Relaxed point defects in GaAlIn2O6 (P-1)

Each is one defect in a periodic cell, named by the atoms that it adds and removes. Nearby atoms may have rearranged, and its site needn't be the most stable one. Unless it was free, the lattice is the bulk crystal's, which may come from another functional.

One O vacancy (Al10Ga10In20O59, charge +2), loosely relaxed in r2SCAN:
99
Lattice="8.1819 6.2052 -0.0028 -6.2715 6.4878 5.849 4.3327 0.5744 11.6896" pbc="T T T"
O 2.672 2.644 0.538
Al 5.475 4.367 0.985
Ga 6.825 6.771 1.18
O -0.079 1.844 1.457
In 1.888 1.233 1.916
In 2.606 4.255 1.921
O 4.754 3.795 2.486
O 5.539 6.905 2.541
O 2.983 5.865 3.329
O 2.235 2.739 3.439
O 3.758 8.966 3.401
In -1.511 5.268 3.923
In 5.073 5.313 4.071
In 5.83 8.448 4.054
O 0.523 4.743 4.334
O -0.25 1.762 4.362
O 7.136 4.744 4.352
O 1.282 8.015 4.363
Ga 1.663 6.206 4.632
Ga 8.34 6.15 4.628
Al 0.969 3.044 4.671
Al 2.511 9.28 4.651
O -1.37 6.894 5.267
O 4.392 3.835 5.391
O -2.273 3.854 5.389
O 5.132 6.946 5.368
O 1.435 2.954 6.344
O -4.007 6.029 6.414
O 8.9 6.023 6.351
O 2.093 6.097 6.398
O 2.906 9.146 6.36
Ga -1.884 6.279 6.841
Al 4.872 3.698 7.071
Ga 5.729 6.72 7.079
Al 6.347 9.752 7.07
O -0.731 4.9 7.333
O 0.87 11.439 7.26
O 6.128 4.94 7.356
O 6.911 8.119 7.355
In 8.237 4.508 7.641
In 1.418 4.571 7.683
In 2.49 7.627 7.721
In 9.005 7.655 7.672
In 2.957 10.776 7.666
O 2.9 0.959 8.334
O 3.63 4.049 8.312
O 5.107 10.167 8.311
O -2.316 7.131 8.388
O 4.455 7.106 8.392
O 8.589 6.08 9.148
O 3.341 12.306 9.139
O 1.074 3.025 9.211
O 1.861 6.12 9.152
O 2.592 9.221 9.184
In 3.195 2.54 9.833
In -2.725 5.549 9.881
In 3.982 5.568 9.871
In -1.926 8.726 9.866
In 4.759 8.697 9.89
O 0.15 8.232 10.066
O -0.651 4.989 10.228
O 5.298 2.041 10.306
O 6.072 5.065 10.333
O 6.859 8.152 10.33
Ga 0.548 6.424 10.444
Al 1.348 9.52 10.443
Al 6.521 3.339 10.535
Ga 7.399 6.37 10.532
Al 8.048 9.496 10.5
O -2.601 7.209 11.146
O 3.954 7.24 11.144
O 10.62 7.278 11.123
O 3.232 4.15 11.203
O 4.788 10.308 11.228
O 1.835 9.394 12.123
O 1.031 6.33 12.197
O 8.545 9.379 12.182
O 8.198 6.089 12.269
Al 3.722 4.096 12.87
Ga -2.083 7.09 12.884
Ga 4.495 7.169 12.873
Al 5.299 10.19 12.896
O 4.946 5.365 13.141
O 5.803 8.476 13.125
O -0.895 8.497 13.182
O 6.485 11.487 13.205
In 0.389 4.821 13.503
In 1.169 7.963 13.509
In 7.839 7.954 13.541
O 2.481 4.311 14.133
O 4.053 10.493 14.138
O 3.24 7.467 14.193
O 0.758 6.402 15.006
O 1.464 9.518 15.094
In 4.431 12.097 15.618
In 3.534 9.04 15.715
O 6.466 11.601 16.165
Ga -0.444 6.75 16.367
O 3.679 10.668 17

One Ga vacancy (Al10Ga9In20O60, charge -3), loosely relaxed in r2SCAN:
99
Lattice="8.1819 6.2052 -0.0028 -6.2715 6.4878 5.849 4.3327 0.5744 11.6896" pbc="T T T"
O 2.577 2.685 0.456
Ga 6.887 6.493 1.249
O -0.078 1.707 1.489
In 2.051 1.177 1.834
In 2.719 4.276 1.852
O 4.835 3.692 2.445
O 5.611 6.889 2.534
O 3.096 5.806 3.216
O 2.187 2.801 3.395
O 3.743 8.946 3.389
In -1.596 5.289 3.978
In 4.973 5.313 4.006
In 5.843 8.454 4.059
O -0.239 1.826 4.409
O 7.101 4.784 4.351
O 0.358 4.792 4.523
O 1.166 8.011 4.483
Ga 8.317 6.204 4.587
Al 0.984 3.162 4.675
Al 2.473 9.158 4.665
O -1.34 6.913 5.245
O 5.213 6.932 5.334
O 4.445 3.804 5.383
O -2.356 3.874 5.381
Ga 0.381 6.487 5.844
O 1.584 2.888 6.32
O 8.835 6.051 6.338
O 3.109 9.105 6.307
O -4.461 6.048 6.351
O 2.105 6.064 6.443
Al -1.721 3.82 7.024
Al -0.233 9.818 7.015
Al 4.885 3.734 7.061
Ga 5.7 6.864 7.072
O -0.413 4.965 7.205
O 0.395 8.189 7.166
O 6.092 5.032 7.334
O 6.915 8.272 7.301
O 0.991 11.154 7.278
In 8.174 4.554 7.634
In 8.973 7.688 7.637
In 3.092 10.731 7.625
In 1.562 4.516 7.706
In 2.346 7.69 7.71
O 3.66 4.027 8.341
O 5.19 10.239 8.297
O 2.859 0.933 8.394
O 4.416 7.154 8.395
O -2.344 7.173 8.471
O 8.498 6.133 9.135
O 3.322 12.295 9.151
O 1.104 2.992 9.264
O 1.916 6.104 9.252
O 2.631 9.262 9.25
In -2.708 5.635 9.802
In -1.969 8.7 9.835
In 3.181 2.514 9.896
In 3.931 5.6 9.907
In 4.711 8.763 9.873
O 5.262 2.036 10.194
O -0.648 5.006 10.212
O 5.988 5.033 10.177
O 0.154 8.262 10.2
O 6.789 8.257 10.174
Ga 0.526 6.448 10.425
Ga 7.2 6.445 10.439
Al 1.331 9.576 10.446
Al 6.471 3.332 10.467
Al 8.012 9.52 10.481
O -2.616 7.214 11.219
O 4.08 7.245 11.188
O 10.702 7.221 11.188
O 4.801 10.382 11.209
O 3.263 4.117 11.252
O 1.821 9.439 12.127
O 1.004 6.308 12.191
O 7.698 6.339 12.161
O 8.465 9.377 12.165
Al 3.753 3.977 12.932
Ga -2.114 7.11 12.94
Al 5.253 10.24 12.893
Ga 4.558 7.105 12.954
O 4.93 5.292 13.178
O -0.903 8.521 13.199
O 5.73 8.548 13.167
O 6.477 11.501 13.201
In 0.372 4.79 13.503
In 1.154 7.953 13.47
In 7.792 7.922 13.574
O 2.453 4.291 14.128
O 3.168 7.451 14.127
O 3.98 10.562 14.113
O 0.669 6.4 14.982
O 1.424 9.526 15.036
In 3.524 9.041 15.669
In 4.294 12.07 15.738
O 6.352 11.486 16.075
Ga -0.617 6.693 16.303
O 3.502 10.665 17.059

One Ga vacancy (Al10Ga9In20O60, charge -2, atomic moments summing to 0.9 μB), loosely relaxed in r2SCAN:
99
Lattice="8.1819 6.2052 -0.0028 -6.2715 6.4878 5.849 4.3327 0.5744 11.6896" pbc="T T T"
O 2.585 2.679 0.453
Ga 6.878 6.503 1.247
O -0.084 1.709 1.494
In 2.044 1.175 1.821
In 2.711 4.272 1.84
O 4.827 3.701 2.447
O 5.59 6.881 2.532
O 3.075 5.804 3.226
O 2.195 2.792 3.393
O 3.734 8.94 3.389
In -1.618 5.286 3.969
In 4.98 5.317 4.018
In 5.842 8.445 4.052
O 7.108 4.784 4.344
O -0.239 1.815 4.406
O 0.362 4.769 4.55
O 1.168 8.019 4.536
Ga 8.328 6.196 4.588
Al 0.993 3.121 4.681
Al 2.494 9.182 4.677
O -1.327 6.902 5.242
O 5.2 6.936 5.338
O 4.438 3.813 5.385
O -2.356 3.869 5.37
Ga 0.38 6.482 5.847
O 1.585 2.884 6.326
O -4.447 6.044 6.348
O 8.848 6.046 6.336
O 3.109 9.109 6.321
O 2.09 6.071 6.449
Al -1.74 3.796 7.014
Al -0.244 9.863 7.007
Al 4.891 3.733 7.064
Ga 5.703 6.855 7.072
O 0.386 8.211 7.137
O -0.414 4.954 7.161
O 6.098 5.029 7.332
O 6.915 8.267 7.296
O 0.992 11.167 7.28
In 8.177 4.552 7.63
In 8.972 7.68 7.644
In 3.093 10.739 7.632
In 1.585 4.506 7.709
In 2.369 7.688 7.719
O 3.666 4.03 8.342
O 5.199 10.244 8.297
O 2.859 0.936 8.393
O 4.422 7.151 8.398
O -2.322 7.178 8.461
O 8.497 6.13 9.136
O 1.915 6.107 9.24
O 2.637 9.264 9.244
O 3.345 12.304 9.152
O 1.103 2.998 9.254
In -2.706 5.628 9.814
In -1.961 8.709 9.849
In 3.179 2.516 9.898
In 3.935 5.6 9.91
In 4.718 8.757 9.876
O 5.258 2.039 10.196
O -0.64 5.009 10.175
O 5.99 5.036 10.187
O 0.162 8.263 10.166
O 6.794 8.255 10.177
Ga 0.531 6.449 10.424
Ga 7.204 6.444 10.441
Al 1.339 9.576 10.443
Al 6.466 3.334 10.464
Al 8.013 9.522 10.473
O -2.61 7.216 11.207
O 4.083 7.243 11.193
O 10.69 7.226 11.188
O 4.807 10.372 11.214
O 3.263 4.121 11.254
O 1.821 9.434 12.123
O 1.001 6.309 12.187
O 7.693 6.339 12.171
O 8.459 9.387 12.16
Al 3.745 3.978 12.934
Ga -2.118 7.11 12.936
Al 5.252 10.237 12.902
Ga 4.552 7.104 12.956
O 4.922 5.29 13.211
O -0.905 8.519 13.189
O 5.723 8.545 13.206
O 6.472 11.503 13.199
In 0.365 4.794 13.501
In 1.149 7.954 13.467
In 7.791 7.928 13.562
O 2.446 4.289 14.133
O 3.168 7.447 14.141
O 3.98 10.556 14.123
O 0.663 6.402 14.979
O 1.419 9.524 15.035
In 3.501 9.049 15.669
In 4.295 12.078 15.731
O 6.352 11.492 16.081
Ga -0.62 6.701 16.302
O 3.499 10.671 17.051

One Al vacancy (Al9Ga10In20O60, charge -3), relaxed in r2SCAN:
99
Lattice="8.1819 6.2052 -0.0028 -6.2715 6.4878 5.849 4.3327 0.5744 11.6896" pbc="T T T"
O 2.623 2.657 0.415
Ga 6.845 6.541 1.24
O -0.13 1.739 1.422
In 1.936 1.225 1.867
In 2.677 4.242 1.854
O 4.839 3.781 2.479
O 5.514 6.858 2.488
O 2.337 2.726 3.222
O 3.047 5.872 3.324
O 3.784 8.965 3.378
In 5.101 5.327 4.02
In 4.177 2.283 4.074
In -1.549 5.311 4.051
In 5.899 8.431 4.054
O 0.429 5.066 4.27
O 7.774 7.751 4.296
O 7.14 4.7 4.359
O 1.316 8.057 4.377
Ga 8.36 6.123 4.615
Ga 1.723 6.207 4.614
Al 2.563 9.284 4.644
O 5.034 6.963 5.346
O -2.35 3.876 5.395
O 4.466 3.878 5.397
O -1.618 7.01 5.352
O 8.964 5.953 6.35
O 3.019 9.14 6.33
O -4.441 6.075 6.394
O 2.287 6.065 6.36
O 1.906 2.8 6.507
Al -1.752 3.711 7.029
Ga 5.661 6.831 7.046
Al 4.868 3.742 7.082
Ga -0.985 6.811 7.053
Al -0.233 9.934 7.075
O -0.534 4.994 7.287
O 6.113 5.029 7.315
O 0.253 8.219 7.278
O 6.91 8.214 7.296
O 1.007 11.211 7.312
In 1.576 4.485 7.548
In 9.019 7.679 7.562
In 8.194 4.532 7.65
In 2.313 7.668 7.674
In 3.095 10.746 7.666
O 5.188 10.195 8.305
O 2.912 0.88 8.446
O 3.702 4.073 8.39
O -2.227 7.088 8.389
O 4.391 7.153 8.385
O 1.826 6.1 9.145
O 8.513 6.13 9.141
O 2.598 9.214 9.227
O 3.424 12.255 9.181
O 1.08 3.01 9.265
In 3.128 2.536 9.88
In -2.717 5.568 9.854
In 3.889 5.602 9.9
In 4.693 8.723 9.879
O 5.24 2.072 10.191
O -0.667 4.999 10.206
O 5.979 5.061 10.185
O 0.09 8.243 10.179
O 6.776 8.244 10.217
Ga 0.505 6.441 10.429
Al 6.462 3.356 10.455
Ga 7.222 6.436 10.45
Al 1.317 9.501 10.462
Al 8.013 9.516 10.47
O -2.509 7.155 11.182
O 10.641 7.23 11.189
O 3.979 7.251 11.189
O 4.792 10.321 11.241
O 3.201 4.144 11.255
O 1.827 9.399 12.137
O 1.015 6.328 12.187
O 7.687 6.314 12.206
O 8.469 9.41 12.157
Al 3.724 4.017 12.933
Ga -2.127 7.113 12.944
Ga 4.507 7.111 12.939
Al 5.263 10.212 12.924
O 4.931 5.313 13.101
O -0.912 8.526 13.188
O 5.739 8.506 13.175
O 6.482 11.485 13.201
In 0.4 4.818 13.511
In 1.148 7.962 13.508
In 7.815 7.95 13.521
O 2.456 4.335 14.148
O 3.18 7.495 14.181
O 4.014 10.505 14.174
O 0.695 6.419 15.012
O 1.437 9.544 15.05
In 3.542 9.001 15.744
In 4.307 12.075 15.732
O 6.395 11.555 16.094
Ga -0.578 6.767 16.331
O 3.605 10.638 17.083

One Al vacancy (Al9Ga10In20O60, charge -2, atomic moments summing to 0.8 μB), loosely relaxed in r2SCAN:
99
Lattice="8.1819 6.2052 -0.0028 -6.2715 6.4878 5.849 4.3327 0.5744 11.6896" pbc="T T T"
O 2.626 2.652 0.418
Ga 6.841 6.537 1.226
O -0.136 1.734 1.441
In 1.937 1.221 1.867
In 2.681 4.238 1.858
O 4.845 3.785 2.476
O 5.53 6.861 2.498
O 2.35 2.719 3.227
O 3.047 5.872 3.329
O 3.787 8.962 3.375
In 4.21 2.272 4.045
In -1.526 5.301 4.049
In 5.095 5.319 4.021
In 5.905 8.431 4.053
O 0.456 5.002 4.327
O 7.817 7.795 4.346
O 7.14 4.711 4.373
O 1.318 8.042 4.376
Ga 8.365 6.126 4.623
Ga 1.731 6.201 4.619
Al 2.559 9.284 4.635
O -1.594 6.997 5.342
O 5.053 6.957 5.34
O -2.344 3.875 5.39
O 4.436 3.865 5.401
O 3.021 9.148 6.321
O 1.71 2.847 6.402
O 8.942 5.974 6.368
O -4.43 6.074 6.392
O 2.276 6.062 6.373
Al -1.772 3.719 7.031
Ga -0.988 6.82 7.05
Ga 5.653 6.827 7.046
Al 4.89 3.738 7.073
Al -0.228 9.938 7.067
O -0.545 4.996 7.29
O 6.112 5.027 7.327
O 0.253 8.222 7.282
O 6.897 8.22 7.297
O 1.01 11.215 7.308
In 1.532 4.553 7.608
In 8.949 7.645 7.629
In 8.197 4.515 7.652
In 2.315 7.688 7.669
In 3.096 10.755 7.665
O 3.64 4.04 8.324
O 5.182 10.201 8.312
O 2.866 0.934 8.378
O -2.225 7.081 8.389
O 4.385 7.148 8.383
O 1.073 3.019 9.219
O 1.834 6.115 9.161
O 8.503 6.112 9.161
O 2.602 9.219 9.226
O 3.417 12.262 9.187
In 3.143 2.533 9.882
In -2.72 5.577 9.864
In 3.895 5.597 9.883
In 4.695 8.727 9.882
O 5.241 2.064 10.185
O -0.659 5.007 10.203
O 5.969 5.046 10.181
O 0.099 8.247 10.186
O 6.786 8.238 10.204
Ga 0.512 6.449 10.448
Al 6.466 3.345 10.457
Ga 7.205 6.425 10.469
Al 1.328 9.507 10.465
Al 8.011 9.518 10.463
O 3.221 4.141 11.243
O -2.547 7.182 11.191
O 3.994 7.241 11.182
O 10.642 7.232 11.169
O 4.792 10.328 11.242
O 1.836 9.393 12.14
O 8.487 9.405 12.145
O 1.029 6.323 12.196
O 7.688 6.31 12.215
Al 3.731 4.016 12.931
Ga -2.099 7.1 12.938
Ga 4.52 7.112 12.932
Al 5.269 10.212 12.922
O 4.932 5.313 13.13
O -0.9 8.522 13.192
O 5.748 8.509 13.17
O 6.49 11.486 13.202
In 0.412 4.81 13.512
In 1.166 7.952 13.517
In 7.822 7.95 13.521
O 2.465 4.33 14.151
O 3.205 7.481 14.194
O 4.019 10.514 14.17
O 0.709 6.412 15.013
O 1.444 9.536 15.053
In 3.547 9.005 15.746
In 4.313 12.079 15.714
O 6.393 11.56 16.076
Ga -0.564 6.758 16.33
O 3.614 10.644 17.075

One In vacancy (Al10Ga10In19O60, charge -3), loosely relaxed in r2SCAN:
99
Lattice="8.1819 6.2052 -0.0028 -6.2715 6.4878 5.849 4.3327 0.5744 11.6896" pbc="T T T"
O 2.617 2.64 0.43
Ga 6.815 6.534 1.247
O -0.086 1.715 1.442
In 1.987 1.203 1.829
In 2.776 4.258 1.816
O 4.713 3.606 2.319
O 5.531 7.032 2.4
O 2.75 5.895 3.117
O 2.194 2.73 3.369
O 3.741 8.994 3.369
In -1.539 5.253 4.042
In 4.361 2.474 4.053
In 5.79 8.283 4.068
O -0.252 1.741 4.377
O 0.504 4.733 4.42
O 7.246 4.726 4.408
O 1.315 7.973 4.411
Al 0.974 3.026 4.633
Ga 1.799 6.128 4.615
Ga 8.341 6.131 4.617
Al 2.533 9.251 4.649
O -1.475 6.925 5.332
O -2.255 3.809 5.375
O 4.874 7.065 5.414
O 4.097 3.815 5.543
O 1.387 2.903 6.333
O 2.979 9.183 6.339
O -4.388 6.031 6.374
O 8.949 6.035 6.36
O 2.137 6.051 6.397
Ga 5.601 6.796 7.002
Al -1.781 3.698 7.053
Al 4.847 3.749 7.059
Ga -0.941 6.824 7.08
Al -0.238 9.923 7.066
O -0.563 4.99 7.337
O 6.104 5.004 7.342
O 0.295 8.217 7.31
O 6.87 8.194 7.33
O 0.994 11.211 7.294
In 8.189 4.535 7.612
In 1.555 4.521 7.652
In 2.35 7.675 7.666
In 8.929 7.66 7.676
In 3.055 10.77 7.702
O 5.168 10.239 8.316
O 2.86 0.96 8.353
O 3.63 4.036 8.378
O 4.379 7.131 8.417
O -2.233 7.168 8.37
O 8.508 6.1 9.149
O 1.072 3.027 9.23
O 1.845 6.116 9.192
O 2.642 9.207 9.236
O 3.418 12.344 9.166
In -2.708 5.654 9.85
In 3.17 2.522 9.888
In 3.902 5.599 9.909
In 4.707 8.738 9.886
O 5.268 2.044 10.194
O -0.655 5.049 10.198
O 5.98 5.028 10.187
O 0.162 8.285 10.233
O 6.797 8.265 10.17
Ga 7.191 6.443 10.426
Al 6.483 3.334 10.452
Ga 0.53 6.477 10.471
Al 1.389 9.56 10.488
Al 8 9.554 10.465
O -2.533 7.281 11.136
O 4.08 7.229 11.209
O 10.697 7.215 11.151
O 4.812 10.376 11.212
O 3.212 4.127 11.254
O 7.723 6.332 12.139
O 8.448 9.441 12.139
O 1.06 6.318 12.214
O 1.923 9.368 12.163
Al 3.73 3.987 12.93
Ga -2.103 7.16 12.891
Al 5.282 10.244 12.896
Ga 4.612 7.089 12.962
O 4.956 5.261 13.145
O 5.766 8.552 13.143
O -0.865 8.536 13.212
O 6.486 11.543 13.171
In 0.406 4.807 13.527
In 1.194 7.949 13.525
In 7.863 7.926 13.53
O 4.026 10.521 14.148
O 2.488 4.312 14.173
O 3.269 7.413 14.231
O 0.725 6.41 15.026
O 1.477 9.522 15.064
In 3.576 8.992 15.729
In 4.316 12.078 15.695
O 6.385 11.538 16.051
Ga -0.58 6.726 16.328
O 3.658 10.617 17.048

One In vacancy (Al10Ga10In19O60, charge -2, atomic moments summing to 0.8 μB), loosely relaxed in r2SCAN:
99
Lattice="8.1819 6.2052 -0.0028 -6.2715 6.4878 5.849 4.3327 0.5744 11.6896" pbc="T T T"
O 2.607 2.647 0.435
Ga 6.819 6.519 1.254
O -0.094 1.713 1.458
In 1.978 1.201 1.822
In 2.767 4.266 1.817
O 4.715 3.626 2.329
O 5.53 6.99 2.426
O 2.76 5.891 3.145
O 2.209 2.731 3.384
O 3.755 8.976 3.379
In 4.373 2.441 4.004
In -1.556 5.252 4.039
In 5.818 8.301 4.016
O -0.255 1.738 4.397
O 0.485 4.725 4.424
O 7.221 4.741 4.424
O 1.302 7.978 4.415
Al 0.974 3.024 4.635
Ga 1.76 6.134 4.614
Ga 8.355 6.123 4.614
Al 2.53 9.247 4.644
O -1.487 6.919 5.327
O -2.271 3.774 5.366
O 4.876 7.023 5.431
O 4.147 3.876 5.528
O 1.46 2.908 6.324
O 3.038 9.139 6.323
O -4.381 6.028 6.368
O 2.15 6.046 6.393
O 8.96 6.039 6.357
Al -1.79 3.699 7.049
Al 4.869 3.756 7.107
Ga -0.951 6.819 7.071
Ga 5.632 6.792 7.069
Al -0.243 9.923 7.064
O -0.569 4.983 7.322
O 6.12 5.008 7.321
O 0.282 8.214 7.309
O 6.877 8.191 7.299
O 1.007 11.193 7.293
In 8.22 4.535 7.614
In 1.537 4.533 7.664
In 2.33 7.678 7.673
In 8.955 7.665 7.666
In 3.07 10.756 7.682
O 5.169 10.233 8.316
O 2.866 0.96 8.361
O 3.627 4.044 8.372
O 4.376 7.134 8.414
O -2.237 7.165 8.367
O 8.507 6.11 9.141
O 1.067 3.029 9.222
O 1.842 6.122 9.193
O 2.636 9.217 9.229
O 3.42 12.34 9.16
In 3.164 2.52 9.898
In 3.895 5.602 9.924
In -2.713 5.658 9.857
In 4.697 8.749 9.899
O 5.265 2.047 10.189
O 5.977 5.034 10.171
O -0.659 5.055 10.196
O 0.154 8.298 10.232
O 6.789 8.269 10.157
Ga 7.192 6.449 10.425
Al 6.479 3.339 10.452
Ga 0.526 6.484 10.472
Al 1.387 9.573 10.486
Al 7.995 9.555 10.464
O -2.528 7.315 11.137
O 4.068 7.236 11.21
O 10.696 7.213 11.162
O 4.805 10.389 11.218
O 3.21 4.126 11.254
O 7.716 6.333 12.14
O 8.448 9.434 12.139
O 1.051 6.323 12.214
O 1.916 9.374 12.161
Al 3.733 3.988 12.927
Ga -2.105 7.15 12.897
Al 5.281 10.242 12.9
Ga 4.604 7.093 12.962
O 4.953 5.265 13.148
O 5.766 8.549 13.143
O -0.876 8.546 13.189
O 6.487 11.541 13.168
In 0.401 4.805 13.52
In 7.859 7.918 13.531
In 1.197 7.95 13.522
O 2.484 4.309 14.168
O 3.264 7.414 14.235
O 4.031 10.522 14.156
O 0.716 6.407 15.019
O 1.47 9.526 15.057
In 3.565 8.997 15.733
In 4.314 12.076 15.707
O 6.385 11.531 16.06
Ga -0.584 6.727 16.324
O 3.641 10.618 17.052

One interstitial O atom (Al10Ga10In20O61, charge -2), loosely relaxed in r2SCAN:
101
Lattice="8.1819 6.2052 -0.0028 -6.2715 6.4878 5.849 4.3327 0.5744 11.6896" pbc="T T T"
O 2.636 2.622 0.483
Ga 6.808 6.537 1.194
O -0.143 1.716 1.507
In 2.639 4.268 1.795
In 1.947 1.187 1.867
O 4.779 3.753 2.462
O 5.496 6.864 2.482
O 2.983 5.832 3.302
O 2.245 2.752 3.389
O 3.718 8.905 3.403
In -1.569 5.305 4.01
In 5.078 5.318 3.987
In 5.848 8.44 3.978
O -0.236 1.771 4.356
O 0.494 4.744 4.365
O 7.168 4.789 4.35
O 1.283 7.975 4.4
Al 0.991 3.046 4.635
Ga 1.7 6.161 4.608
Ga 8.4 6.174 4.657
Al 2.499 9.248 4.67
O 5.126 6.974 5.278
O -2.262 3.847 5.355
O 4.382 3.886 5.37
O -1.462 6.934 5.352
O 1.456 2.932 6.314
O 2.22 6.059 6.345
O 3.011 9.149 6.344
O -4.379 6.022 6.423
O 8.853 6.045 6.408
Al -1.749 3.748 7.029
Ga 5.66 6.889 7.02
Al 4.858 3.812 7.065
Ga -0.944 6.835 7.092
Al -0.239 9.948 7.065
O 6.075 5.096 7.248
O -0.532 5.02 7.3
O 0.26 8.252 7.336
O 6.908 8.254 7.255
O 0.987 11.223 7.346
In 1.554 4.558 7.659
In 2.323 7.689 7.688
In 8.993 7.679 7.708
In 3.085 10.759 7.72
In 8.086 4.592 7.77
O 2.944 0.907 8.327
O 3.618 4.125 8.304
O 4.378 7.201 8.33
O 5.214 10.295 8.293
O -2.23 7.163 8.396
O 1.858 6.147 9.119
O 1.185 3.048 9.204
O 8.414 6.174 9.213
O 3.439 12.335 9.218
O 2.677 9.257 9.273
In 3.269 2.49 9.77
In 4.819 8.772 9.805
In -2.58 5.594 9.914
In 3.861 5.628 9.943
In -1.885 8.728 9.906
O 5.991 4.895 10.073
O 6.939 8.414 10.057
O -0.472 5.11 10.215
O 0.223 8.31 10.242
O 5.281 1.987 10.288
Al 6.495 3.274 10.478
Al -0.038 3.404 10.467
Ga 6.938 6.527 10.496
Al 1.42 9.59 10.518
Ga 0.838 6.537 10.68
O 5.026 7.048 10.977
O 10.689 7.242 11.133
O 3.224 4.042 11.187
O -2.581 7.238 11.205
O 4.771 10.343 11.204
O 2.556 6.785 11.669
O 7.672 6.329 12.184
O 8.493 9.43 12.184
O 1.862 9.523 12.208
O 0.082 6.521 12.416
Ga 4.249 7.031 12.704
Al 3.668 3.976 12.875
Ga -1.851 7.044 12.893
Al 5.122 10.167 12.923
O 4.862 5.258 13.151
O 5.554 8.462 13.18
O -0.907 8.676 13.313
O 6.331 11.364 13.319
In 1.213 7.95 13.46
In 7.664 7.973 13.476
In 0.265 4.796 13.587
O 2.408 4.31 14.117
O 3.9 10.524 14.188
O 3.215 7.418 14.257
O 0.707 6.367 15.065
O 1.466 9.448 15.091
In 3.531 9.009 15.726
In 4.273 12.099 15.682
O 6.359 11.522 16.127
Ga -0.577 6.684 16.37
O 3.63 10.635 17.075

One interstitial O atom (Al10Ga10In20O61, charge -1, atomic moments summing to 0.9 μB), loosely relaxed in r2SCAN:
101
Lattice="8.1819 6.2052 -0.0028 -6.2715 6.4878 5.849 4.3327 0.5744 11.6896" pbc="T T T"
O 2.636 2.63 0.483
Ga 6.821 6.543 1.209
O -0.137 1.731 1.495
In 2.663 4.263 1.806
In 1.944 1.19 1.854
O 4.781 3.757 2.465
O 5.509 6.866 2.495
O 2.996 5.833 3.308
O 2.243 2.75 3.388
O 3.735 8.913 3.401
In -1.573 5.314 4.029
In 5.082 5.318 3.998
In 5.854 8.441 3.997
O -0.236 1.772 4.355
O 0.493 4.752 4.371
O 7.164 4.779 4.358
O 1.289 7.976 4.399
Al 0.987 3.051 4.63
Ga 1.709 6.162 4.612
Ga 8.388 6.173 4.641
Al 2.505 9.254 4.66
O 5.146 6.964 5.292
O -2.262 3.847 5.365
O 4.39 3.877 5.369
O -1.481 6.949 5.353
O 1.465 2.923 6.305
O 2.234 6.045 6.347
O 3.014 9.149 6.334
O -4.396 6.032 6.407
O 8.872 6.048 6.385
Al -1.754 3.744 7.038
Ga 5.673 6.868 7.033
Al 4.866 3.78 7.055
Ga -0.955 6.835 7.088
Al -0.234 9.945 7.072
O -0.537 5.02 7.303
O 6.079 5.066 7.285
O 0.262 8.244 7.33
O 6.908 8.249 7.28
O 0.988 11.224 7.346
In 1.546 4.546 7.645
In 8.132 4.592 7.73
In 2.328 7.681 7.67
In 8.991 7.676 7.692
In 3.079 10.76 7.699
O 2.913 0.916 8.349
O 3.621 4.078 8.295
O 4.381 7.182 8.331
O 5.198 10.288 8.295
O -2.242 7.163 8.392
O 1.867 6.13 9.12
O 1.143 3.043 9.205
O 8.439 6.163 9.194
O 3.427 12.335 9.202
O 2.658 9.247 9.26
In 3.225 2.489 9.811
In 4.778 8.776 9.805
In -2.634 5.604 9.902
In 3.894 5.585 9.873
In -1.911 8.733 9.895
O 5.99 4.947 10.124
O 6.882 8.359 10.116
O -0.542 5.08 10.192
O 0.194 8.303 10.21
O 5.278 2.015 10.254
Al 6.491 3.3 10.488
Ga 7.008 6.504 10.473
Al 1.402 9.575 10.509
Al 8.097 9.585 10.467
Ga 0.716 6.513 10.553
O 4.793 7.094 11.023
O 3.237 4.069 11.191
O -2.566 7.235 11.206
O 10.667 7.24 11.155
O 4.767 10.35 11.214
O 2.555 6.787 11.691
O 7.649 6.333 12.182
O 8.499 9.424 12.173
O 1.845 9.498 12.201
O 0.311 6.472 12.362
Ga 4.364 7.057 12.829
Al 3.685 3.995 12.881
Ga -1.932 7.061 12.917
Al 5.169 10.189 12.92
O 4.892 5.268 13.179
O 5.624 8.488 13.198
O -0.909 8.616 13.264
O 6.387 11.416 13.267
In 1.186 7.985 13.521
In 7.718 7.964 13.486
In 0.309 4.792 13.583
O 2.429 4.322 14.129
O 3.943 10.528 14.185
O 3.216 7.44 14.269
O 0.704 6.386 15.059
O 1.465 9.491 15.097
In 3.539 9.023 15.744
In 4.27 12.099 15.701
O 6.357 11.527 16.105
Ga -0.589 6.702 16.355
O 3.619 10.644 17.087
